Relaxed structures from a DFT study of interstitial H in amorphous In-Ga-Zn oxide (In:Ga:Zn = 2:1:1)

They can include metastable forms and reference structures, such as a clean host or a free molecule. Learned potentials proposed many of the starting structures, and made any amorphous part.

A periodic cell (Ga18HIn36O99Zn18, charge -1), relaxed in HSE06:
172
Lattice="12.996 0 0 0 12.996 0 0 0 12.996" pbc="T T T"
O 3.215 1.099 0.044
O 5.998 5.31 0.011
O 10.321 2.305 0.083
O 5.31 8.375 0.095
O 2.957 6.129 0.201
Zn 4.149 11.617 0.207
O 10.797 12.539 0.192
O 5.281 2.637 0.324
O 8.198 12.654 0.336
In 10.462 6.458 0.399
In 7.346 8.573 0.481
In 12.066 3.554 0.991
Ga 9.558 0.751 1.093
In 4.82 6.668 1.101
O 5.378 12.825 1.076
Zn 8.69 3.781 1.202
O 9.004 7.642 1.226
O 1.105 10.41 1.229
Zn 2.457 4.462 1.343
O 0.559 5.069 1.51
Ga 2.558 9.029 1.48
O 8.064 1.984 1.555
Zn 5.835 4.005 1.554
O 10.401 4.691 1.739
Zn 7.03 12.001 1.82
O 1.088 0.34 1.93
In 4.174 1.373 1.931
O 1.131 7.842 1.874
O 7.036 10.12 1.872
O 3.695 10.599 1.908
O 11.53 7.299 2.093
O 6.461 7.459 2.354
O 2.721 2.946 2.547
O 4.293 5.193 2.491
O 3.807 8.044 2.48
O 7.402 4.5 2.616
In 12.806 9.45 2.61
O 10.856 10.132 2.576
O 12.195 2.459 2.811
In 5.354 9.416 2.786
In 2.143 11.779 2.757
O 10.003 0.402 2.911
In 9.871 8.314 2.93
O 5.439 2.514 3.149
In 0.157 6.383 3.185
In 1.139 1.874 3.426
Ga 7.208 6.157 3.376
In 7.393 1.973 3.546
Ga 10.165 4.922 3.546
O 6.925 12.908 3.528
O 3.218 0.421 3.694
Zn 10.232 11.54 3.72
Ga 10.806 1.806 3.794
Zn 4.115 3.708 3.831
O 9.018 6.332 3.92
Zn 3.712 6.558 3.921
O 0.999 10.644 3.952
O 9.6 3.246 4.143
O 11.747 5.307 4.364
O 1.843 6.14 4.415
O 12.9 8.176 4.48
O 5.935 10.106 4.67
O 9.688 8.825 4.891
Ga 6.849 11.755 4.936
O 6.387 6.527 5.017
O 0.985 3.141 5.138
O 8.693 11.544 5.213
O 0.997 0.572 5.309
O 3.689 7.944 5.301
O 11.489 11.278 5.33
O 4.135 4.712 5.43
Ga 2.906 0.479 5.549
O 10.987 1.371 5.562
O 7.468 2.284 5.6
Zn 8.885 7.074 5.779
In 11.589 9.102 5.801
In 0.559 11.548 5.791
In 2.05 4.675 5.929
In 1.668 7.892 5.867
In 5.557 8.444 5.943
O 2.802 11.713 6.088
Zn 12.804 2.034 6.247
Ga 11.823 5.577 6.189
Zn 10.302 12.659 6.201
In 9.293 3.172 6.328
O 5.845 12.475 6.325
Zn 8.928 10.032 6.386
In 6.028 5.084 6.493
O 10.734 7.003 6.542
O 7.631 8.519 6.626
O 0.48 6.128 6.74
O 3.799 1.538 6.781
In 5.962 1.546 6.838
O 0.625 9.558 6.763
O 8.219 5.01 6.868
O 11.214 4.053 6.956
In 4.321 11.524 7.465
O 10.534 9.582 7.59
O 4.75 9.454 7.661
O 5.588 3.523 7.777
O 5.881 6.741 7.932
O 9.573 12.228 7.873
O 2.332 4.537 7.952
O 2.328 7.585 7.96
O 12.819 11.927 8.012
O 12.734 1.967 8.157
O 9.729 2.389 8.188
Zn 10.583 7.756 8.303
Ga 7.289 7.889 8.31
O 6.971 1.232 8.626
In 3.588 3.09 8.595
In 1.172 10.357 8.633
Ga 11.388 3.202 8.702
Zn 8.593 5.228 8.788
In 1.091 6.093 8.803
Ga 3.679 8.452 8.801
O 2.443 12.146 8.814
O 8.863 7.192 9.034
In 11.025 11.177 8.967
In 0.899 0.543 9.127
In 8.965 0.746 9.185
O 5.157 11.837 9.361
O 12.076 7.257 9.491
O 7.442 9.202 9.516
Zn 6.735 2.996 9.628
O 12.7 4.595 9.556
Zn 5.363 5.931 9.663
O 10.073 4.651 9.892
O 2.728 9.669 9.851
O 2.073 2.185 9.956
O 4.855 2.19 10.034
Zn 5.79 0.507 10.076
O 7.042 4.914 10.082
O 4.068 4.696 10.319
O 4.506 7.658 10.27
O 12.861 10.087 10.25
Zn 3.418 11.512 10.406
O 10.458 12.65 10.416
Ga 11.419 5.766 10.534
O 10.253 9.726 10.5
In 6.52 10.634 10.532
O 7.935 12.167 10.476
O 11.366 2.601 10.578
Ga 8.787 8.389 10.742
O 8.347 2.209 10.766
Ga 11.753 8.605 10.845
O 1.463 6.329 10.89
In 0.593 3.308 10.961
O 0.303 0.061 11.091
H 7.574 12.817 11.107
Ga 9.693 3.312 11.317
O 10.37 7.284 11.425
Ga 2.946 5.468 11.476
O 7.604 7.313 11.7
Ga 4.189 8.766 11.716
O 4.825 10.526 11.659
In 11.518 0.888 11.769
In 3.835 2.586 11.756
Ga 7.366 5.524 11.839
O 8.104 9.88 11.992
In 9.491 11.431 11.972
In 1.068 10.107 12.062
O 2.439 11.686 12.126
O 2.253 3.86 12.234
O 12 5.337 12.306
O 12.733 8.468 12.388
O 8.911 4.669 12.452
O 2.595 8.749 12.616
In 6.571 1.057 12.69
O 0.089 2.24 12.721
In 1.332 0.43 12.871
In 0.806 6.759 12.99

A periodic cell (Ga18HIn36O99Zn18, charge -1), relaxed in r2SCAN:
172
Lattice="12.996 0 0 0 12.996 0 0 0 12.996" pbc="T T T"
O 3.086 6.345 0.033
O 3.29 0.915 0.086
O 10.341 2.388 0.075
O 5.272 8.501 0.091
Zn 4.18 11.773 0.133
In 10.8 6.721 0.361
O 8.616 12.63 0.414
In 7.357 8.568 0.467
In 11.85 10.864 0.642
O 11.469 12.989 0.629
O 5.659 12.819 0.849
In 12.046 3.644 0.895
In 4.868 6.724 1.089
O 9.228 7.924 1.071
Ga 9.839 0.844 1.226
Zn 8.809 3.833 1.167
Zn 5.984 3.844 1.254
Zn 2.507 4.468 1.366
O 0.626 5.144 1.413
Ga 2.509 9.2 1.399
O 0.819 10.534 1.41
O 8.21 1.99 1.515
O 10.435 4.872 1.703
O 3.603 10.757 1.821
Zn 7.228 12.04 1.777
In 4.312 1.21 1.93
O 7.158 10.153 1.909
O 1.132 0.414 1.991
O 1.249 7.895 1.964
O 6.553 7.461 2.248
O 11.611 7.446 2.284
O 4.099 5.305 2.441
O 3.832 8.206 2.399
O 2.805 2.873 2.532
O 7.411 4.507 2.493
O 11.021 10.298 2.625
In 5.338 9.593 2.655
O 12.157 2.549 2.764
O 5.523 2.615 2.848
In 9.846 8.425 2.924
In 2.078 11.831 2.888
In 12.933 9.307 2.965
O 10.001 0.447 3.067
In 0.18 6.284 3.175
Ga 7.207 6.135 3.313
In 1.115 1.986 3.399
In 7.463 2.051 3.467
Ga 10.151 4.971 3.515
O 6.903 12.973 3.463
O 3.442 0.298 3.713
Zn 4.195 3.765 3.693
Zn 3.522 6.735 3.726
Ga 10.857 1.877 3.862
O 8.995 6.387 3.889
Zn 10.236 11.604 3.904
O 9.579 3.276 4.121
O 1.115 10.593 4.164
O 11.726 5.283 4.367
O 1.838 6.068 4.41
O 5.865 10.159 4.612
O 12.917 8.064 4.67
O 6.3 6.479 4.9
O 9.755 8.894 4.878
Ga 6.84 11.79 4.866
O 0.901 3.194 5.108
O 1.064 0.58 5.231
O 3.613 7.944 5.235
O 8.656 11.563 5.228
O 4.185 4.474 5.432
O 11.495 11.308 5.447
Ga 2.957 0.472 5.529
O 7.343 2.477 5.498
O 11.043 1.401 5.617
Zn 8.889 7.046 5.786
In 5.54 8.367 5.768
In 2.116 4.624 5.917
In 1.656 7.852 5.98
In 11.605 9.09 5.951
In 0.573 11.581 5.958
Ga 11.796 5.551 6.194
O 2.791 11.731 6.151
Zn 12.866 2.045 6.266
In 9.24 3.176 6.333
O 5.827 12.503 6.252
In 6.016 5.025 6.419
Zn 8.894 10.033 6.356
Zn 10.453 12.735 6.432
O 7.602 8.495 6.517
O 10.712 6.995 6.566
In 5.916 1.597 6.726
O 0.462 6.06 6.739
O 3.777 1.563 6.774
O 8.193 5.06 6.785
O 0.61 9.533 6.895
O 11.138 4.047 6.963
In 4.396 11.334 7.322
O 4.802 9.28 7.566
O 10.4 9.554 7.616
O 5.574 3.521 7.809
O 2.244 4.39 7.944
O 5.83 6.708 7.853
O 2.389 7.37 7.965
O 12.766 11.991 8.028
O 9.57 12.245 8.011
O 9.656 2.29 8.147
O 12.72 1.966 8.152
Ga 7.16 7.965 8.223
O 7.058 1.305 8.443
Zn 10.53 7.725 8.353
In 3.592 3.032 8.619
Ga 11.309 3.139 8.696
Zn 8.508 5.242 8.716
In 1.014 5.967 8.791
Ga 3.698 8.344 8.758
In 1.089 10.402 8.799
O 8.731 7.194 8.944
O 2.361 12.198 8.937
In 10.965 11.089 9.069
In 0.884 0.628 9.208
O 5.121 11.644 9.207
In 8.89 0.732 9.366
O 12.577 4.468 9.547
O 12.063 7.145 9.485
O 7.281 9.191 9.523
Zn 5.806 0.349 9.573
Zn 6.652 2.993 9.572
Zn 5.345 5.9 9.554
O 2.776 9.616 9.719
O 9.941 4.579 9.807
O 4.913 1.967 9.995
O 7.002 4.895 10.024
O 2.123 2.261 10.11
O 12.539 10.002 10.074
O 4.142 4.576 10.213
O 4.381 7.539 10.329
Zn 3.373 11.428 10.367
O 11.004 2.4 10.453
Ga 11.287 5.667 10.504
O 10.068 9.535 10.455
Ga 8.659 8.262 10.648
In 6.507 10.72 10.619
O 10.204 12.523 10.661
Ga 11.688 8.53 10.844
O 8.139 2.177 10.922
O 1.465 5.861 10.913
O 7.165 12.686 10.859
O 0.249 0.053 11.114
In 0.787 3.655 11.097
Ga 9.58 3.316 11.296
O 10.235 7.122 11.311
Ga 3.195 5.406 11.483
O 4.692 10.569 11.616
In 11.494 0.923 11.75
In 3.908 2.393 11.732
O 7.493 7.286 11.712
Ga 4.06 8.78 11.719
Ga 7.278 5.484 11.79
O 7.925 9.936 11.971
In 9.607 11.096 12.126
O 11.847 5.099 12.224
O 2.36 11.671 12.196
H 1.966 10.784 12.301
O 2.606 3.842 12.436
O 8.751 4.586 12.4
O 12.378 8.098 12.516
In 7.128 1.024 12.562
O 0.172 2.371 12.628
O 2.417 8.888 12.571
In 1.257 0.474 12.915
O 5.649 2.457 12.921
O 5.833 5.267 12.906
In 1.101 7.053 12.913

A periodic cell (Ga18HIn36O99Zn18, charge -1), relaxed in HSE06:
172
Lattice="12.996 0 0 0 12.996 0 0 0 12.996" pbc="T T T"
O 3.289 1.018 0.096
O 10.331 2.392 0.081
O 5.279 8.478 0.099
Zn 4.2 11.739 0.108
In 10.805 6.739 0.366
O 8.59 12.653 0.415
In 7.356 8.56 0.476
O 11.434 0.021 0.663
In 11.812 10.917 0.695
O 5.623 12.842 0.817
In 12.034 3.655 0.909
In 4.864 6.704 1.095
O 9.232 7.939 1.092
Zn 6.039 3.802 1.22
Zn 8.824 3.841 1.19
Ga 9.81 0.858 1.26
Zn 2.475 4.422 1.391
O 0.628 5.166 1.419
Ga 2.503 9.21 1.385
O 0.785 10.555 1.408
O 8.223 2.004 1.562
O 10.442 4.876 1.727
Zn 7.181 12.039 1.744
O 3.597 10.749 1.8
In 4.284 1.192 1.95
O 7.101 10.153 1.884
O 1.156 0.432 1.977
O 1.245 7.918 1.958
O 6.538 7.447 2.251
O 11.625 7.458 2.272
O 4.019 5.322 2.422
O 3.819 8.206 2.378
O 7.409 4.517 2.495
O 2.799 2.848 2.569
In 5.314 9.574 2.647
O 11.043 10.314 2.664
O 5.52 2.605 2.802
O 12.166 2.554 2.775
In 2.085 11.84 2.843
In 9.89 8.451 2.92
In 12.952 9.333 2.975
O 9.994 0.468 3.101
In 0.174 6.304 3.174
Ga 7.219 6.138 3.317
In 1.106 1.976 3.414
O 6.845 12.949 3.437
In 7.434 1.994 3.47
Ga 10.161 4.969 3.539
O 3.483 0.237 3.702
Zn 4.218 3.784 3.665
Zn 3.472 6.763 3.708
Ga 10.88 1.875 3.897
O 9.002 6.386 3.891
Zn 10.222 11.641 3.986
O 1.193 10.585 4.136
O 9.626 3.284 4.183
O 11.737 5.311 4.373
O 1.81 6.084 4.425
O 5.798 10.128 4.603
O 12.926 8.097 4.674
Ga 6.81 11.746 4.821
O 6.318 6.468 4.91
O 9.788 8.885 4.873
O 0.963 3.199 5.108
O 8.586 11.454 5.133
O 1.127 0.564 5.205
O 3.601 7.935 5.245
O 4.207 4.486 5.413
O 11.559 11.285 5.435
Ga 3.004 0.445 5.519
O 7.358 2.416 5.482
O 11.195 1.38 5.615
Zn 8.932 7.153 5.734
In 5.539 8.325 5.749
In 2.153 4.638 5.905
In 0.645 11.56 5.908
In 1.649 7.839 5.992
In 11.618 9.114 5.96
Ga 11.794 5.554 6.201
O 2.823 11.734 6.215
O 5.849 12.477 6.233
Zn 12.931 2.103 6.281
In 9.224 3.184 6.346
In 6.019 5.018 6.434
Zn 8.911 10.067 6.369
O 7.598 8.506 6.515
O 10.718 7 6.567
O 3.816 1.556 6.74
In 5.934 1.576 6.723
O 0.457 6.056 6.749
Zn 10.928 12.775 6.689
O 8.153 4.981 6.832
O 0.625 9.553 6.885
O 11.124 4.064 6.979
In 4.484 11.259 7.261
O 4.829 9.228 7.557
O 10.396 9.546 7.616
O 5.565 3.5 7.802
O 2.244 4.365 7.921
O 5.849 6.687 7.856
O 12.65 12.052 7.939
O 2.391 7.327 7.954
O 9.63 12.259 7.994
O 9.675 2.273 8.125
O 12.712 1.982 8.16
Ga 7.157 7.965 8.212
O 7.054 1.277 8.441
Zn 10.518 7.71 8.351
In 3.594 3.029 8.615
Ga 11.296 3.151 8.707
Zn 8.493 5.236 8.741
Ga 3.664 8.346 8.744
In 1.012 5.933 8.782
In 1.027 10.459 8.77
O 8.719 7.19 8.951
O 2.217 12.221 9.001
In 10.895 11.05 9.113
O 5.07 11.632 9.18
In 0.837 0.686 9.262
In 8.904 0.728 9.328
O 12.042 7.136 9.495
O 7.273 9.18 9.524
Zn 5.787 0.329 9.558
Zn 6.632 2.972 9.574
O 12.569 4.464 9.569
Zn 5.341 5.902 9.556
O 2.719 9.638 9.617
O 9.94 4.564 9.822
O 4.882 1.949 9.981
O 6.985 4.88 10.043
O 12.502 10.008 10.041
O 2.108 2.3 10.123
O 4.133 4.574 10.209
O 4.355 7.554 10.311
Zn 3.339 11.399 10.326
O 10.991 2.376 10.456
Ga 11.277 5.662 10.526
O 10.054 9.512 10.474
In 6.477 10.691 10.612
Ga 8.646 8.242 10.654
O 10.164 12.509 10.683
Ga 11.684 8.519 10.838
O 8.152 2.135 10.888
O 1.453 5.838 10.899
O 7.109 12.647 10.854
In 0.792 3.676 11.115
O 0.22 0.097 11.16
Ga 9.567 3.293 11.299
O 10.223 7.114 11.327
Ga 3.186 5.421 11.466
O 4.665 10.523 11.583
In 3.944 2.446 11.732
O 7.496 7.27 11.732
Ga 4.054 8.733 11.749
In 11.451 0.918 11.779
Ga 7.267 5.469 11.803
O 7.906 9.932 11.974
O 11.822 5.107 12.25
In 9.583 11.084 12.154
O 2.387 11.738 12.203
H 1.983 10.862 12.323
O 8.718 4.542 12.403
In 7.126 0.994 12.512
O 2.636 3.881 12.455
O 12.389 8.069 12.489
O 0.175 2.418 12.646
O 2.4 8.94 12.559
O 5.735 2.482 12.819
In 1.284 0.547 12.906
O 5.828 5.262 12.923
O 3.119 6.456 12.937
In 1.117 7.075 12.918

A periodic cell (Ga18In36O99Zn18), relaxed in r2SCAN:
171
Lattice="12.996 0 0 0 12.996 0 0 0 12.996" pbc="T T T"
O 11.045 12.01 0
O 6.078 5.32 0.08
O 2.977 5.877 0.214
Zn 4.376 11.609 0.206
O 10.53 1.91 0.293
In 10.681 6.599 0.346
O 3.141 2.01 0.373
In 12.211 10.427 0.418
In 7.281 8.527 0.451
O 8.424 12.602 0.461
O 5.529 0.043 0.874
Zn 2.256 3.957 0.979
O 9.18 7.864 1.029
In 12.045 3.347 1.068
Zn 8.785 3.766 1.125
In 4.752 6.634 1.063
Ga 9.626 0.699 1.346
Zn 6.069 3.795 1.263
Ga 2.528 9.094 1.338
O 1.05 10.414 1.39
O 8.182 1.967 1.551
O 0.553 4.694 1.598
O 10.446 4.668 1.654
O 6.863 10.258 1.657
O 1.158 7.735 1.831
O 3.678 10.662 1.824
O 1.343 0.434 1.902
Zn 6.989 12.11 1.869
In 4.175 1.295 2.029
O 11.583 7.188 2.205
O 6.577 7.596 2.32
O 11.2 10.076 2.31
O 3.761 8.102 2.383
O 7.53 4.425 2.564
O 2.776 3.079 2.743
In 5.327 9.456 2.727
O 5.502 2.663 2.81
In 2.148 11.772 2.831
O 12.185 2.266 2.886
O 4.937 5.519 2.853
In 9.867 8.168 2.91
O 10.123 0.176 3.033
In 0.016 9.196 2.951
In 0.223 6.107 3.11
Ga 6.917 6.051 3.266
O 6.893 0.059 3.546
In 1.171 1.966 3.494
In 7.426 2.178 3.513
Ga 10.089 4.887 3.469
O 3.399 0.321 3.745
Zn 4.237 3.883 3.724
O 8.963 6.335 3.838
Zn 3.667 6.69 3.822
Zn 10.34 11.224 3.768
Ga 10.811 1.683 3.903
O 9.573 3.147 4.089
O 1.142 10.551 4.109
O 11.696 5.185 4.311
O 1.912 6.075 4.385
O 12.904 7.973 4.621
O 9.881 9.263 4.598
O 5.961 10.15 4.607
Ga 6.827 11.826 4.924
O 6.507 6.491 5.057
O 0.864 3.188 5.21
O 3.699 8 5.225
O 1.04 0.584 5.28
O 8.641 11.588 5.281
O 11.544 11.287 5.359
O 4.183 4.511 5.507
Ga 2.938 0.45 5.559
O 7.343 2.484 5.565
O 10.896 1.37 5.7
Zn 8.651 6.718 5.786
In 5.614 8.415 5.817
In 2.096 4.633 5.943
In 1.693 7.859 5.884
In 11.608 9.067 5.877
In 0.592 11.547 5.907
Ga 11.778 5.575 6.109
O 2.806 11.682 6.063
Zn 10.244 12.581 6.208
Zn 12.785 2.036 6.319
In 9.294 3.103 6.336
Zn 8.884 9.967 6.284
O 5.769 12.492 6.299
O 10.607 7 6.392
In 5.998 5.013 6.492
O 7.686 8.443 6.518
In 5.907 1.567 6.748
O 0.443 6.082 6.703
O 3.76 1.552 6.787
O 8.213 4.982 6.832
O 0.608 9.499 6.818
O 11.161 4.066 6.94
In 4.293 11.372 7.426
O 4.852 9.326 7.593
O 10.424 9.536 7.551
O 5.57 3.489 7.844
O 5.901 6.682 7.921
O 2.384 7.514 7.884
O 9.558 12.217 7.93
O 2.358 4.528 7.991
O 12.828 11.939 7.959
O 12.673 1.963 8.226
Zn 10.525 7.682 8.217
Ga 7.235 7.94 8.239
O 9.647 2.443 8.286
O 7.059 1.273 8.463
In 3.565 2.974 8.548
Ga 11.346 3.244 8.687
Zn 8.561 5.247 8.735
In 1.065 6.093 8.749
Ga 3.758 8.34 8.739
In 1.173 10.232 8.742
O 2.435 12.008 8.788
In 11.01 11.119 8.944
O 8.799 7.189 8.966
In 0.907 0.446 9.084
In 8.918 0.723 9.232
O 5.125 11.659 9.282
O 12.069 7.26 9.397
O 12.679 4.585 9.527
O 7.396 9.233 9.464
Zn 6.655 2.968 9.566
Zn 5.431 5.868 9.649
Zn 5.858 0.327 9.662
O 2.096 2.063 9.831
O 10.095 4.68 9.783
O 2.858 9.571 9.815
O 4.919 1.945 9.969
O 12.57 10.07 9.992
O 7.102 4.827 10.069
O 4.468 7.495 10.25
O 4.211 4.567 10.378
Ga 11.448 5.805 10.499
O 10.087 9.726 10.516
Zn 3.355 11.5 10.451
O 10.264 12.652 10.482
O 11.266 2.57 10.632
In 6.45 10.619 10.59
Ga 8.715 8.347 10.673
In 0.573 3.187 10.802
O 1.605 6.503 10.763
Ga 11.66 8.643 10.757
O 8.274 2.117 10.882
O 7.284 12.563 10.909
O 0.363 0.051 11.093
Ga 9.608 3.36 11.076
O 10.317 7.236 11.291
Ga 2.978 5.479 11.369
Ga 4.015 8.713 11.617
In 4.044 2.699 11.654
O 7.577 7.259 11.664
O 4.719 10.443 11.66
In 11.557 0.774 11.78
Ga 7.392 5.467 11.824
O 2.181 3.876 11.906
O 7.944 9.869 11.949
In 9.291 11.409 11.883
O 3.054 12.443 12.082
O 12.201 5.58 12.24
O 8.954 4.559 12.362
In 7.093 1.038 12.532
O 12.355 8.562 12.495
O 2.451 8.626 12.568
O 0.14 2.227 12.661
O 5.899 2.676 12.651
In 1.585 0.641 12.798
In 0.95 7.033 12.772
O 5.232 8.281 12.967
